Relaxed structures: P4mm PbTiO3(100) on Pm-3m BaZrO3(110)

3 cells of PbTiO3(100) on 2 of BaZrO3(110), with [001] along [001]; the film is strained by +1.5% and +1.5% in the plane and −0.9% along its normal. The learned potential PET-MAD placed the film on the substrate, for up to three pairs of terminations. DFT then relaxed up to 6 Å on each side of the interface, with the rest of the substrate held and the rest of the film rigid, and the same atoms of each slab alone.

The strained slab of P4mm PbTiO3(100) alone (45 O, 15 Pb and 15 Ti atoms), relaxed in r2SCAN+rVV10:
75
Lattice="4.1947 0 0 0 11.8644 0 0 0 30.72" pbc="T T F"
O 2.216 3.684 6.71
O 2.216 7.637 6.71
O 2.217 11.591 6.704
O 0.169 1.702 6.795
O 0.166 5.654 6.797
O 0.168 9.606 6.799
Ti 1.924 1.67 6.868
Ti 1.924 5.635 6.869
Ti 1.923 9.594 6.87
Pb 3.91 3.647 8.493
Pb 3.909 7.604 8.501
Pb 3.902 11.557 8.535
O 2.233 1.702 8.66
O 2.232 5.664 8.661
O 2.232 9.622 8.662
Ti 1.902 1.643 10.63
O 0.143 1.692 10.6
O 2.228 3.68 10.599
Ti 1.901 5.591 10.629
O 0.143 5.65 10.603
O 2.228 7.638 10.599
Ti 1.902 9.545 10.63
O 0.142 9.608 10.599
O 2.233 11.593 10.596
O 2.263 1.731 12.522
Pb 3.837 3.573 12.519
O 2.263 5.686 12.522
Pb 3.837 7.527 12.519
O 2.263 9.64 12.522
Pb 3.837 11.482 12.519
Ti 1.904 1.621 14.45
Ti 1.904 5.576 14.45
Ti 1.904 9.531 14.45
O 0.14 1.749 14.454
O 2.237 3.692 14.451
O 0.14 5.704 14.454
O 2.237 7.647 14.451
O 0.14 9.659 14.454
O 2.237 11.602 14.451
O 2.263 1.731 16.382
Pb 3.837 3.573 16.38
O 2.263 5.686 16.382
Pb 3.837 7.527 16.38
O 2.263 9.64 16.382
Pb 3.837 11.482 16.38
Ti 1.904 1.621 18.31
O 0.14 1.749 18.314
O 2.237 3.692 18.312
Ti 1.904 5.576 18.31
O 0.14 5.704 18.314
O 2.237 7.647 18.312
Ti 1.904 9.531 18.31
O 0.14 9.659 18.314
O 2.237 11.602 18.312
O 2.275 1.72 20.223
Pb 3.817 3.611 20.198
O 2.275 5.674 20.223
Pb 3.817 7.566 20.198
O 2.275 9.629 20.223
Pb 3.817 11.521 20.198
O 0.125 1.723 22.2
Ti 1.894 1.688 22.207
O 2.265 3.68 22.172
Ti 1.894 5.643 22.207
O 0.125 5.678 22.2
O 2.265 7.634 22.172
O 0.125 9.632 22.2
Ti 1.894 9.598 22.207
O 2.265 11.589 22.172
O 2.299 1.7 24.037
Pb 3.654 3.638 24.015
O 2.299 5.654 24.037
Pb 3.654 7.592 24.015
O 2.299 9.609 24.037
Pb 3.654 11.547 24.015
